Relaxed surfaces of InSe2TaAsW (P3m1)

Miller indices refer to the conventional cell with roughly a = 3.3 Å, c = 12.9 Å. A slab's termination, or an adsorbate's site, needn't be the most stable one. Unless it was free, the lattice is the bulk crystal's, which may come from another functional.

A (0001) slab (1 As, 1 In, 2 Se, 1 Ta and 1 W atoms), relaxed in r2SCAN+rVV10 with the first 3 atoms held:
6
Lattice="3.3607 0 0 -1.6804 2.9105 0 0 0 24.5726" pbc="T T F"
Se 0 0 10.419
Ta 0 1.94 12.108
As 0 0 13.836
In 0 0 7.533
W 0 1.94 15.477
Se 0 0 17.123
